Relaxed point defects in InNbO4 (P2/c)

Each is one defect in a periodic cell, named by the atoms that it adds and removes. Nearby atoms may have rearranged, and its site needn't be the most stable one. Unless it was free, the lattice is the bulk crystal's, which may come from another functional.

One O vacancy (In16Nb16O63, charge +2), loosely relaxed in r2SCAN:
95
Lattice="9.7167 -5.7972 0.0095 -9.7167 -5.7972 -0.0095 0.1937 -5.7972 -10.3054" pbc="T T T"
O -1.01 -6.472 -10.056
O -5.755 -12.163 -10.001
O -0.88 -12.164 -10.005
O 4.032 -12.101 -10.044
O -1.04 -15.159 -9.783
O -1.105 -9.372 -9.811
O 3.793 -9.322 -9.814
O -6.083 -9.363 -9.692
Nb 9.605 -10.883 -9.172
In -2.25 -13.404 -8.998
In 2.696 -13.262 -9.038
Nb -4.735 -10.57 -9.028
Nb 0.165 -10.54 -9.022
Nb 5.059 -10.499 -9.035
In -2.373 -7.755 -8.992
In 2.592 -7.615 -8.996
O -3.494 -9.398 -8.18
O 1.402 -9.335 -8.22
O 6.303 -9.337 -8.21
O -3.688 -12.173 -8.054
O 1.199 -12.211 -8.057
O 6.055 -12.178 -8.057
O 1.226 -6.244 -8.047
O 3.918 -11.042 -7.469
O -5.841 -11.051 -7.42
O -0.917 -11.031 -7.415
O -0.915 -5.178 -7.406
O -1.118 -7.999 -7.264
O -1.097 -13.849 -7.241
O -6.05 -8.062 -7.24
O 3.725 -8.052 -7.233
In 2.567 -9.77 -6.452
Nb -4.745 -6.845 -6.456
Nb 0.124 -12.647 -6.426
In -2.297 -9.767 -6.44
In 7.398 -9.752 -6.414
Nb 4.973 -6.865 -6.43
Nb 0.124 -6.84 -6.409
In -7.056 -9.81 -6.32
O 1.391 -13.902 -5.722
O -3.484 -8.024 -5.674
O 1.376 -8.028 -5.653
O 6.23 -8.042 -5.641
O -3.692 -11.021 -5.488
O 1.169 -11.015 -5.472
O 5.998 -11.024 -5.479
O 1.164 -5.197 -5.477
O -5.846 -6.356 -4.87
O -0.953 -12.178 -4.823
O -0.95 -6.375 -4.834
O 3.876 -6.347 -4.842
O -1.162 -9.327 -4.68
O 3.677 -9.34 -4.659
O -1.166 -3.567 -4.655
O -5.963 -9.311 -4.623
Nb -4.73 -10.549 -3.86
Nb 0.076 -10.505 -3.885
Nb 4.912 -10.538 -3.854
In -7.175 -7.653 -3.908
In 7.367 -7.655 -3.876
In -2.365 -7.607 -3.874
In 2.515 -7.632 -3.858
Nb 0.083 -4.738 -3.839
O 6.178 -9.354 -3.075
O -3.5 -9.335 -3.089
O 1.34 -3.54 -3.066
O 1.142 -12.202 -2.956
O 1.324 -9.355 -3.042
O -3.757 -6.37 -2.898
O 1.131 -6.377 -2.871
O 6.016 -6.369 -2.902
O -5.893 -5.201 -2.259
O -1.003 -5.219 -2.253
O 3.871 -5.209 -2.273
O -0.973 -11.005 -2.247
O -6.09 -8.027 -2.083
O -1.203 -8.028 -2.094
O 3.626 -8.023 -2.05
O -1.208 -2.268 -2.106
Nb 0.089 -1.089 -1.431
In -2.394 -9.707 -1.314
Nb 0.044 -6.858 -1.27
Nb -4.841 -6.846 -1.294
Nb 4.914 -6.832 -1.319
In -2.414 -3.984 -1.303
In 2.48 -3.966 -1.282
In 2.447 -9.733 -1.246
O 6.102 -8.068 -0.495
O -3.568 -8.01 -0.484
O 1.255 -2.219 -0.477
O 1.25 -8.051 -0.374
O 1.042 -11.038 -0.292
O -3.842 -5.181 -0.32
O 1.092 -5.22 -0.298
O 5.969 -5.192 -0.322

One O vacancy (In16Nb16O63, charge +1, atomic moments summing to 0.6 μB), relaxed in r2SCAN:
95
Lattice="9.7167 -5.7972 0.0095 -9.7167 -5.7972 -0.0095 0.1937 -5.7972 -10.3054" pbc="T T T"
O -5.742 -12.179 -9.999
O -0.877 -12.167 -9.995
O 4.018 -12.127 -10.019
O -0.919 -6.423 -9.994
O -1.049 -15.156 -9.796
O -1.087 -9.359 -9.814
O 3.795 -9.333 -9.815
O -6.011 -9.365 -9.744
Nb -0.012 -16.569 -9.111
In -2.253 -13.424 -9.017
In 2.656 -13.337 -9.039
Nb -4.708 -10.57 -9.016
Nb 0.171 -10.54 -9.022
Nb 5.05 -10.519 -9.022
In -2.327 -7.71 -9.004
In 2.601 -7.631 -8.996
O -3.462 -9.378 -8.204
O 1.417 -9.351 -8.218
O 6.302 -9.347 -8.216
O -3.652 -12.181 -8.056
O 1.197 -12.202 -8.055
O 6.086 -12.161 -8.043
O 1.219 -6.337 -8.026
O -5.795 -11.041 -7.424
O -0.921 -11.001 -7.413
O 3.938 -11.013 -7.439
O -0.881 -5.156 -7.378
O -5.999 -8.013 -7.265
O -1.103 -13.841 -7.248
O -1.132 -7.998 -7.243
O 3.732 -8.048 -7.226
In -7.254 -9.762 -6.57
Nb -4.734 -6.835 -6.45
Nb 0.1 -12.621 -6.433
In -2.309 -9.753 -6.436
In 2.567 -9.763 -6.441
In 7.401 -9.738 -6.412
Nb 0.129 -6.854 -6.394
Nb 4.98 -6.851 -6.432
O 1.35 -13.837 -5.678
O -3.492 -8.033 -5.658
O 1.372 -8.049 -5.628
O 6.241 -8.033 -5.642
O -3.697 -11.016 -5.488
O 1.159 -10.997 -5.472
O 6.011 -11.008 -5.467
O 1.164 -5.233 -5.444
O -5.832 -6.374 -4.853
O -0.979 -12.157 -4.823
O -6.066 -9.392 -4.754
O -0.975 -6.38 -4.825
O 3.907 -6.402 -4.818
O -1.17 -9.332 -4.665
O 3.676 -9.355 -4.648
O -1.167 -3.555 -4.647
Nb -4.808 -10.53 -3.909
Nb 0.073 -10.516 -3.877
In -7.182 -7.69 -3.925
In -2.373 -7.622 -3.866
In 7.357 -7.637 -3.857
Nb 4.922 -10.543 -3.849
In 2.513 -7.639 -3.844
Nb 0.079 -4.745 -3.848
O 6.18 -9.351 -3.066
O -3.55 -9.345 -3.104
O 1.327 -9.363 -3.042
O 1.323 -3.548 -3.05
O 1.137 -12.211 -2.945
O -3.752 -6.371 -2.894
O 1.123 -6.387 -2.871
O 5.994 -6.356 -2.899
O -5.886 -5.21 -2.256
O 3.849 -5.207 -2.279
O -0.975 -11.001 -2.237
O -1.012 -5.224 -2.249
O -6.08 -8.042 -2.112
O -1.222 -8.038 -2.087
O 3.634 -8.028 -2.05
O -1.213 -2.238 -2.082
Nb 0.095 -1.068 -1.389
In -2.415 -9.731 -1.328
In 2.459 -9.741 -1.255
Nb 0.028 -6.856 -1.277
Nb -4.843 -6.85 -1.295
Nb 4.913 -6.825 -1.315
In -2.41 -3.974 -1.294
In 2.471 -3.964 -1.279
O -3.577 -8.031 -0.499
O 6.126 -8.045 -0.497
O 1.27 -2.229 -0.477
O 1.25 -8.055 -0.416
O 1.08 -11.036 -0.293
O -3.815 -5.209 -0.325
O 1.083 -5.223 -0.307
O 5.96 -5.203 -0.317

One Nb vacancy (In16Nb15O64, charge -5), loosely relaxed in r2SCAN:
95
Lattice="9.7167 -5.7972 0.0095 -9.7167 -5.7972 -0.0095 0.1937 -5.7972 -10.3054" pbc="T T T"
O -0.877 -14.492 -10.229
O 8.635 -12.1 -10.118
O -5.688 -12.174 -9.98
O 3.982 -12.176 -9.989
O -0.997 -11.983 -9.943
O -5.977 -9.389 -9.787
O 3.758 -9.368 -9.785
O -1.099 -9.263 -9.783
In -2.231 -13.452 -9.016
In 2.571 -13.45 -9.022
Nb -4.691 -10.555 -9.012
Nb 5.03 -10.555 -9.024
Nb 0.171 -10.462 -9.017
In -2.237 -7.563 -8.985
In 2.574 -7.56 -9.048
O 1.439 -9.261 -8.252
O -3.416 -9.37 -8.25
O 6.317 -9.389 -8.249
O 6.026 -12.175 -8.055
O 1.34 -11.98 -8.09
O -3.644 -12.179 -8.049
O 1.423 -6.297 -7.902
O 1.217 -14.489 -7.808
O -0.856 -11.064 -7.442
O -5.749 -10.959 -7.376
O 3.949 -10.964 -7.372
O -1.082 -8.089 -7.271
O 3.784 -8.016 -7.263
O -1.255 -13.783 -7.179
O -5.928 -8.04 -7.242
O -1.045 -5.332 -7.242
Nb 0.314 -12.845 -6.63
Nb 0.109 -6.678 -6.603
In -7.314 -9.777 -6.511
In -2.243 -9.803 -6.495
In 2.492 -9.684 -6.453
In 7.447 -9.742 -6.405
Nb -4.771 -6.829 -6.424
Nb 4.988 -6.845 -6.4
O -3.482 -8.052 -5.71
O 1.226 -11.117 -5.563
O 1.331 -8.061 -5.65
O 6.224 -8.038 -5.586
O -3.683 -11.003 -5.478
O 1.36 -13.872 -5.424
O 6.019 -11.005 -5.448
O 1.209 -5.279 -5.362
O -0.89 -12.266 -4.964
O -5.821 -6.429 -4.801
O -0.913 -6.434 -4.77
O 3.895 -6.426 -4.806
O -1.197 -9.475 -4.703
O -6.029 -9.395 -4.697
O 3.69 -9.363 -4.678
O -1.184 -3.66 -4.586
Nb 0.106 -10.7 -3.968
In -2.345 -7.694 -3.967
Nb -4.786 -10.55 -3.871
Nb 4.931 -10.522 -3.859
In 2.356 -7.63 -3.885
In -7.228 -7.696 -3.772
In 7.507 -7.63 -3.834
Nb 0.039 -4.903 -3.76
O 1.331 -9.458 -3.144
O 1.06 -12.23 -2.957
O -3.543 -9.395 -3.045
O 6.174 -9.364 -3.043
O 1.344 -3.679 -3.026
O -3.753 -6.43 -2.938
O 5.968 -6.426 -2.913
O 1.037 -6.468 -2.763
O -1.064 -11.078 -2.366
O -1.215 -8.073 -2.307
O -5.873 -5.206 -2.28
O 3.831 -5.205 -2.252
O -1.08 -5.32 -2.165
O 3.638 -8.037 -2.132
O -1.184 -2.264 -2.078
O -6.09 -8.051 -2.029
In 2.413 -9.744 -1.313
Nb -4.803 -6.829 -1.315
Nb 4.875 -6.846 -1.32
In -2.346 -3.889 -1.275
In -2.258 -9.775 -1.233
In 2.392 -4.006 -1.233
Nb -0.169 -7.049 -1.101
Nb 0.037 -0.881 -1.123
O 1.19 -11.13 -0.483
O -3.644 -8.04 -0.498
O 1.399 -7.987 -0.55
O 6.077 -8.017 -0.456
O 1.228 -2.293 -0.457
O -3.803 -5.169 -0.356
O 5.897 -5.161 -0.354
O 1.002 -5.265 -0.288

One Nb vacancy (In16Nb15O64, charge -4, atomic moments summing to 0.8 μB), loosely relaxed in r2SCAN:
95
Lattice="9.7167 -5.7972 0.0095 -9.7167 -5.7972 -0.0095 0.1937 -5.7972 -10.3054" pbc="T T T"
O -0.853 -14.568 -10.18
O 8.63 -12.09 -10.139
O -5.675 -12.182 -9.985
O 3.976 -12.164 -9.992
O -0.961 -12.019 -9.952
O -5.975 -9.386 -9.772
O 3.761 -9.351 -9.792
O -1.103 -9.271 -9.792
In -2.259 -13.43 -9.028
In 2.599 -13.428 -9.007
Nb -4.669 -10.549 -9.022
Nb 5.008 -10.549 -9.014
Nb 0.171 -10.447 -9.017
In -2.239 -7.554 -8.996
In 2.575 -7.548 -9.036
O 6.316 -9.386 -8.264
O -3.42 -9.353 -8.241
O 1.44 -9.266 -8.243
O 1.305 -12.013 -8.082
O -3.638 -12.166 -8.045
O 6.014 -12.183 -8.05
O 1.189 -14.56 -7.857
O 1.434 -6.28 -7.875
O -5.737 -10.972 -7.387
O -0.874 -11.044 -7.447
O 3.93 -10.975 -7.38
O -1.08 -8.089 -7.283
O 3.789 -8.021 -7.26
O -1.261 -13.784 -7.208
O -5.97 -8.048 -7.222
O -1.047 -5.334 -7.22
Nb 0.244 -12.796 -6.61
Nb 0.101 -6.69 -6.591
In -7.299 -9.843 -6.524
In -2.25 -9.782 -6.48
In 2.499 -9.681 -6.443
In 7.426 -9.744 -6.419
Nb -4.768 -6.845 -6.421
Nb 4.992 -6.845 -6.401
O -3.482 -8.047 -5.684
O 1.213 -11.1 -5.559
O 1.327 -8.064 -5.637
O 6.231 -8.037 -5.592
O 1.376 -13.88 -5.532
O -3.681 -11.001 -5.475
O 6.002 -11.009 -5.462
O 1.203 -5.285 -5.35
O -0.904 -12.252 -4.976
O -5.827 -6.427 -4.805
O 3.897 -6.42 -4.811
O -1.193 -9.461 -4.683
O -6.036 -9.402 -4.707
O 3.685 -9.363 -4.665
O -0.908 -6.45 -4.74
O -1.182 -3.642 -4.612
Nb 0.123 -10.673 -3.953
Nb -4.787 -10.547 -3.871
Nb 4.931 -10.529 -3.86
In -2.337 -7.707 -3.919
In 2.369 -7.622 -3.885
In -7.236 -7.708 -3.821
In 7.494 -7.622 -3.835
Nb 0.023 -4.874 -3.776
O 1.328 -9.44 -3.118
O 6.177 -9.363 -3.057
O 1.056 -12.246 -2.987
O -3.537 -9.4 -3.036
O 1.34 -3.664 -3.044
O -3.745 -6.427 -2.934
O 5.966 -6.42 -2.909
O 1.052 -6.454 -2.752
O -1.057 -11.081 -2.376
O -5.855 -5.21 -2.266
O 3.829 -5.202 -2.255
O -1.233 -8.081 -2.196
O -1.067 -5.303 -2.171
O -6.089 -8.046 -2.055
O 3.63 -8.036 -2.126
O -1.182 -2.266 -2.092
In 2.436 -9.744 -1.301
Nb -4.805 -6.844 -1.318
Nb 4.871 -6.844 -1.32
In -2.355 -3.883 -1.288
In -2.279 -9.839 -1.224
In 2.4 -3.983 -1.247
Nb -0.097 -6.998 -1.122
Nb 0.043 -0.892 -1.136
O 1.19 -11.129 -0.507
O -3.6 -8.047 -0.517
O 1.405 -7.988 -0.519
O 6.072 -8.022 -0.458
O 1.228 -2.29 -0.445
O -3.784 -5.179 -0.349
O 1.02 -5.244 -0.282
O 5.885 -5.176 -0.343

One In vacancy (In15Nb16O64, charge -3), loosely relaxed in r2SCAN:
95
Lattice="9.7167 -5.7972 0.0095 -9.7167 -5.7972 -0.0095 0.1937 -5.7972 -10.3054" pbc="T T T"
O -5.728 -12.198 -9.974
O -0.89 -12.179 -9.982
O 4.042 -12.132 -10.02
O -0.868 -6.414 -10.002
O -5.856 -9.414 -9.867
O -1.095 -15.151 -9.844
O -1.076 -9.378 -9.787
O 3.776 -9.364 -9.809
Nb 0.186 -16.313 -9.039
In -2.271 -13.459 -9.038
Nb 0.189 -10.615 -8.994
Nb 5.012 -10.614 -9.044
Nb -4.702 -10.515 -9.009
In -2.246 -7.661 -9.011
In 2.6 -7.659 -9.02
O 6.276 -9.377 -8.252
O 1.339 -15.211 -8.182
O -3.421 -9.354 -8.204
O 1.425 -9.364 -8.231
O 6.09 -12.178 -8.057
O 1.211 -6.401 -8.075
O -3.648 -12.211 -8.047
O 1.157 -12.129 -8.017
O -5.784 -11.02 -7.406
O -0.97 -10.993 -7.391
O 3.985 -10.978 -7.368
O -0.94 -5.237 -7.433
O -1.145 -13.836 -7.25
O -1.111 -8.032 -7.22
O 3.721 -8.037 -7.232
O -5.891 -8.104 -7.136
Nb 0.153 -12.645 -6.507
In 7.399 -9.757 -6.464
In -7.169 -9.68 -6.509
Nb -4.773 -6.861 -6.477
Nb 0.135 -6.813 -6.464
In 2.549 -9.759 -6.447
In -2.316 -9.729 -6.414
Nb 4.979 -6.846 -6.449
O 1.377 -8.026 -5.66
O 1.364 -13.825 -5.614
O -3.451 -8.004 -5.637
O 6.22 -8.042 -5.639
O -3.696 -11.022 -5.479
O 1.171 -11.013 -5.482
O 1.174 -5.189 -5.495
O 6.055 -10.994 -5.418
O -0.955 -6.362 -4.853
O -0.968 -12.163 -4.841
O -5.821 -6.376 -4.822
O 3.889 -6.398 -4.834
O 3.686 -9.356 -4.673
O -1.176 -3.546 -4.684
O -6.058 -9.399 -4.645
O -1.164 -9.345 -4.64
Nb -4.782 -10.572 -3.864
Nb 0.073 -10.571 -3.879
Nb 4.939 -10.535 -3.856
In -7.203 -7.647 -3.877
In -2.355 -7.592 -3.871
In 2.493 -7.646 -3.865
In 7.362 -7.618 -3.862
Nb 0.068 -4.738 -3.878
O 1.349 -9.399 -3.099
O -3.546 -9.345 -3.102
O 1.321 -3.559 -3.061
O 6.183 -9.344 -3.05
O 1.117 -12.195 -2.9
O -3.756 -6.362 -2.89
O 1.111 -6.376 -2.921
O 5.975 -6.365 -2.892
O -1.013 -11.022 -2.264
O -1.048 -5.198 -2.316
O 3.836 -5.217 -2.251
O -5.884 -5.191 -2.248
O -6.088 -8.025 -2.081
O -1.259 -8.005 -2.106
O 3.642 -8.029 -2.118
O -1.214 -2.244 -2.093
In -2.393 -9.73 -1.329
Nb 0.062 -6.861 -1.266
Nb -4.845 -6.813 -1.28
In -2.39 -3.961 -1.269
In 2.458 -3.962 -1.287
Nb 0.027 -1.049 -1.285
In 2.459 -9.681 -1.234
Nb 4.852 -6.848 -1.225
O 1.179 -8.106 -0.608
O -3.6 -8.032 -0.523
O 6.151 -8.04 -0.483
O 1.285 -2.241 -0.501
O 1.023 -5.182 -0.365
O 1.074 -11.021 -0.336
O -3.77 -5.237 -0.31
O 5.977 -5.196 -0.341

One interstitial O atom (In16Nb16O65, charge -2), loosely relaxed in r2SCAN:
97
Lattice="9.7167 -5.7972 0.0095 -9.7167 -5.7972 -0.0095 0.1937 -5.7972 -10.3054" pbc="T T T"
O -5.706 -12.193 -10.031
O -0.847 -12.214 -10
O -0.857 -6.399 -10.021
O -1.088 -15.2 -9.87
O 3.99 -12.196 -9.932
O -5.91 -9.378 -9.834
O -1.052 -9.373 -9.812
O 3.747 -9.361 -9.801
Nb 0.176 -16.341 -9.039
In -2.264 -13.453 -9.025
In 2.604 -13.503 -8.982
Nb -4.621 -10.566 -9.05
Nb 0.195 -10.585 -9.026
In -2.242 -7.604 -9.002
In 2.618 -7.609 -9.007
Nb 4.985 -10.518 -8.935
O -3.397 -9.344 -8.253
O 1.45 -15.225 -8.181
O 1.423 -9.368 -8.225
O 6.291 -9.37 -8.233
O -3.643 -12.185 -8.069
O 1.235 -12.197 -8.042
O 6.042 -12.185 -8.017
O 1.195 -6.404 -8.039
O -5.755 -11.047 -7.546
O -0.982 -5.266 -7.485
O -0.901 -11.042 -7.422
O 3.904 -11.031 -7.355
O -1.017 -13.886 -7.308
O -5.974 -8.088 -7.214
O -1.108 -8.04 -7.241
O 3.739 -8.034 -7.21
In -2.263 -9.745 -6.476
Nb 0.127 -12.673 -6.415
In -7.093 -9.867 -6.362
In 7.447 -9.763 -6.446
In 2.539 -9.715 -6.422
Nb -4.744 -6.873 -6.425
Nb 0.116 -6.828 -6.416
Nb 4.943 -6.795 -6.342
O 6.392 -8.016 -5.889
O -3.445 -8.017 -5.685
O 1.398 -13.85 -5.646
O -3.697 -10.921 -5.56
O 1.387 -7.977 -5.608
O 0.927 -5.095 -5.554
O 1.184 -11.014 -5.481
O 6.02 -10.997 -5.469
O 3.38 -5.87 -5.242
O -0.97 -12.196 -4.827
O -5.823 -6.368 -4.831
O -1.027 -6.393 -4.82
O -1.148 -9.374 -4.674
O 3.683 -9.351 -4.651
O -5.945 -9.271 -4.602
O -1.246 -3.529 -4.604
O 5.014 -6.995 -4.239
Nb -4.797 -10.695 -3.902
Nb 0.137 -10.518 -3.862
Nb 4.937 -10.548 -3.866
In -7.181 -7.666 -3.872
In -2.382 -7.691 -3.857
In 2.697 -7.485 -3.895
In 7.16 -7.546 -3.893
Nb 0.004 -4.727 -3.862
O -3.586 -9.344 -3.125
O 1.385 -9.317 -3.109
O 1.309 -3.581 -3.073
O 6.165 -9.351 -3.044
O 1.161 -12.184 -2.915
O -3.741 -6.379 -2.917
O 1.106 -6.399 -2.928
O 6.285 -6.046 -2.476
O 3.792 -5.284 -2.266
O -5.87 -5.227 -2.273
O -0.873 -10.947 -2.225
O -1.036 -5.235 -2.238
O -1.226 -8.073 -2.084
O -6.096 -8.05 -2.056
O -1.246 -2.195 -2.135
O 3.66 -8.012 -2.033
In -2.483 -9.882 -1.365
In 2.478 -9.744 -1.302
Nb -4.811 -6.875 -1.309
Nb 0.033 -6.886 -1.324
In 2.451 -3.966 -1.294
In -2.387 -3.927 -1.294
Nb 0.034 -1.058 -1.326
Nb 4.905 -6.807 -1.212
O -3.575 -8.077 -0.523
O 1.275 -8.057 -0.477
O 6.14 -8.051 -0.456
O 1.274 -2.24 -0.494
O -3.743 -5.253 -0.359
O 1.105 -11.029 -0.306
O 1.081 -5.24 -0.331
O 5.892 -5.208 -0.173

One interstitial O atom (In16Nb16O65, charge -1, atomic moments summing to 0.9 μB), loosely relaxed in r2SCAN:
97
Lattice="9.7167 -5.7972 0.0095 -9.7167 -5.7972 -0.0095 0.1937 -5.7972 -10.3054" pbc="T T T"
O -5.702 -12.189 -10.018
O -0.855 -12.201 -9.994
O 4.005 -12.193 -9.955
O -0.859 -6.394 -10.012
O -1.081 -15.185 -9.856
O -5.918 -9.372 -9.824
O -1.058 -9.366 -9.818
O 3.766 -9.361 -9.805
Nb 0.176 -16.34 -9.032
In 2.606 -13.47 -9.003
In -2.261 -13.449 -9.025
Nb -4.64 -10.553 -9.049
Nb 0.19 -10.565 -9.026
Nb 5.013 -10.528 -8.967
In -2.241 -7.62 -9.006
In 2.618 -7.618 -9.013
O 1.438 -15.189 -8.203
O -3.404 -9.357 -8.239
O 1.427 -9.359 -8.228
O 6.295 -9.363 -8.225
O -3.653 -12.194 -8.047
O 1.234 -12.183 -8.046
O 6.062 -12.18 -8.028
O 1.209 -6.396 -8.041
O -5.762 -11.022 -7.507
O -0.957 -5.248 -7.463
O -0.903 -11.028 -7.42
O 3.925 -11.022 -7.38
O -1.049 -13.864 -7.289
O -5.972 -8.058 -7.233
O -1.111 -8.041 -7.237
O 3.752 -8.042 -7.219
In -2.276 -9.751 -6.459
Nb 0.135 -12.659 -6.434
In -7.117 -9.802 -6.41
In 7.444 -9.756 -6.441
In 2.545 -9.735 -6.436
Nb -4.734 -6.858 -6.436
Nb 0.124 -6.835 -6.429
Nb 4.959 -6.812 -6.382
O 6.36 -8.023 -5.783
O -3.457 -8.024 -5.672
O 1.395 -13.837 -5.648
O 1.373 -8.011 -5.62
O -3.702 -10.961 -5.522
O 1.185 -11.014 -5.475
O 6.028 -10.998 -5.467
O 1.013 -5.124 -5.538
O 3.386 -5.988 -5.237
O -0.955 -12.181 -4.835
O -5.814 -6.369 -4.836
O -0.998 -6.383 -4.83
O -1.165 -9.373 -4.659
O 3.676 -9.363 -4.657
O -5.974 -9.283 -4.638
O -1.206 -3.538 -4.624
O 4.792 -6.929 -4.222
Nb -4.804 -10.626 -3.889
Nb 0.118 -10.533 -3.864
Nb 4.939 -10.544 -3.867
In -2.37 -7.668 -3.865
In -7.19 -7.646 -3.873
In 2.59 -7.583 -3.859
In 7.27 -7.579 -3.878
Nb 0.038 -4.736 -3.862
O -3.581 -9.356 -3.104
O 1.365 -9.335 -3.088
O 6.165 -9.321 -3.062
O 1.331 -3.579 -3.077
O 1.151 -12.179 -2.904
O -3.73 -6.37 -2.909
O 1.11 -6.392 -2.914
O 6.264 -6.164 -2.588
O 3.817 -5.266 -2.267
O -5.861 -5.22 -2.27
O -0.905 -10.968 -2.229
O -1.025 -5.227 -2.247
O -1.231 -8.06 -2.087
O -6.084 -8.045 -2.073
O -1.216 -2.225 -2.115
O 3.644 -8.031 -2.02
In -2.449 -9.844 -1.344
In 2.468 -9.762 -1.289
Nb -4.813 -6.867 -1.307
Nb 0.024 -6.875 -1.307
In 2.459 -3.966 -1.29
In -2.392 -3.937 -1.301
Nb 0.038 -1.059 -1.307
Nb 4.909 -6.835 -1.238
O -3.573 -8.065 -0.516
O 1.272 -8.052 -0.484
O 6.136 -8.061 -0.455
O 1.285 -2.244 -0.495
O 1.102 -11.033 -0.299
O -3.749 -5.243 -0.343
O 1.08 -5.235 -0.326
O 5.907 -5.211 -0.233

One interstitial O atom (In16Nb16O65, charge -3, atomic moments summing to 0.9 μB), loosely relaxed in r2SCAN:
97
Lattice="9.7167 -5.7972 0.0095 -9.7167 -5.7972 -0.0095 0.1937 -5.7972 -10.3054" pbc="T T T"
O -5.704 -12.194 -10.038
O -0.858 -12.216 -10.002
O -0.851 -6.385 -10.029
O -1.084 -15.195 -9.873
O 3.971 -12.18 -9.944
O -5.909 -9.371 -9.833
O -1.05 -9.371 -9.813
O 3.753 -9.354 -9.799
Nb -4.623 -10.565 -9.054
Nb 0.179 -16.336 -9.04
In -2.27 -13.457 -9.021
In 2.613 -13.494 -8.99
Nb 0.191 -10.582 -9.025
In -2.245 -7.594 -9.007
In 2.619 -7.605 -9.006
Nb 4.983 -10.531 -8.945
O 1.45 -15.218 -8.179
O -3.393 -9.353 -8.249
O 1.426 -9.366 -8.223
O 6.285 -9.373 -8.229
O -3.643 -12.189 -8.061
O 1.237 -12.204 -8.037
O 6.037 -12.19 -8.004
O 1.196 -6.394 -8.035
O -5.767 -11.056 -7.56
O -0.992 -5.268 -7.493
O -0.906 -11.054 -7.424
O 3.9 -11.039 -7.359
O -1.019 -13.896 -7.31
O -5.975 -8.094 -7.219
O -1.105 -8.048 -7.247
O 3.735 -8.033 -7.209
In -2.263 -9.749 -6.477
Nb 0.129 -12.68 -6.419
In -7.087 -9.868 -6.363
In 7.439 -9.767 -6.444
In 2.541 -9.716 -6.424
Nb -4.751 -6.878 -6.42
Nb 0.114 -6.828 -6.417
Nb 4.942 -6.792 -6.339
O 6.388 -8.023 -5.879
O -3.443 -8.019 -5.685
O 1.397 -13.856 -5.642
O -3.692 -10.925 -5.557
O 1.386 -7.978 -5.604
O 1.184 -11.02 -5.487
O 6.022 -11.006 -5.466
O 0.933 -5.095 -5.545
O 3.387 -5.859 -5.246
O -0.967 -12.196 -4.835
O -5.832 -6.367 -4.836
O -1.033 -6.386 -4.824
O -1.146 -9.368 -4.68
O 3.678 -9.351 -4.657
O -5.939 -9.262 -4.608
O -1.25 -3.529 -4.607
O 5.012 -6.99 -4.224
Nb -4.799 -10.7 -3.891
Nb 0.141 -10.516 -3.867
Nb 4.937 -10.541 -3.864
In -7.179 -7.668 -3.871
In -2.381 -7.693 -3.86
In 2.701 -7.48 -3.891
In 7.161 -7.539 -3.888
Nb 0.002 -4.725 -3.859
O -3.589 -9.335 -3.122
O 1.383 -9.316 -3.111
O 1.304 -3.574 -3.069
O 6.167 -9.339 -3.043
O 1.171 -12.177 -2.916
O -3.732 -6.379 -2.914
O 1.1 -6.395 -2.922
O 6.301 -6.025 -2.474
O 3.78 -5.269 -2.273
O -5.868 -5.236 -2.276
O -0.868 -10.941 -2.233
O -1.041 -5.236 -2.238
O -1.227 -8.076 -2.088
O -6.101 -8.049 -2.057
O -1.24 -2.194 -2.137
O 3.641 -8.029 -2.037
In -2.485 -9.89 -1.364
In 2.485 -9.742 -1.308
Nb -4.806 -6.881 -1.313
Nb 0.028 -6.886 -1.32
In 2.449 -3.968 -1.286
In -2.394 -3.922 -1.291
Nb 0.038 -1.053 -1.328
Nb 4.913 -6.813 -1.232
O -3.572 -8.086 -0.52
O 1.265 -8.06 -0.472
O 1.277 -2.244 -0.491
O 6.155 -8.057 -0.446
O -3.74 -5.265 -0.354
O 1.118 -11.024 -0.298
O 1.075 -5.244 -0.329
O 5.919 -5.222 -0.148
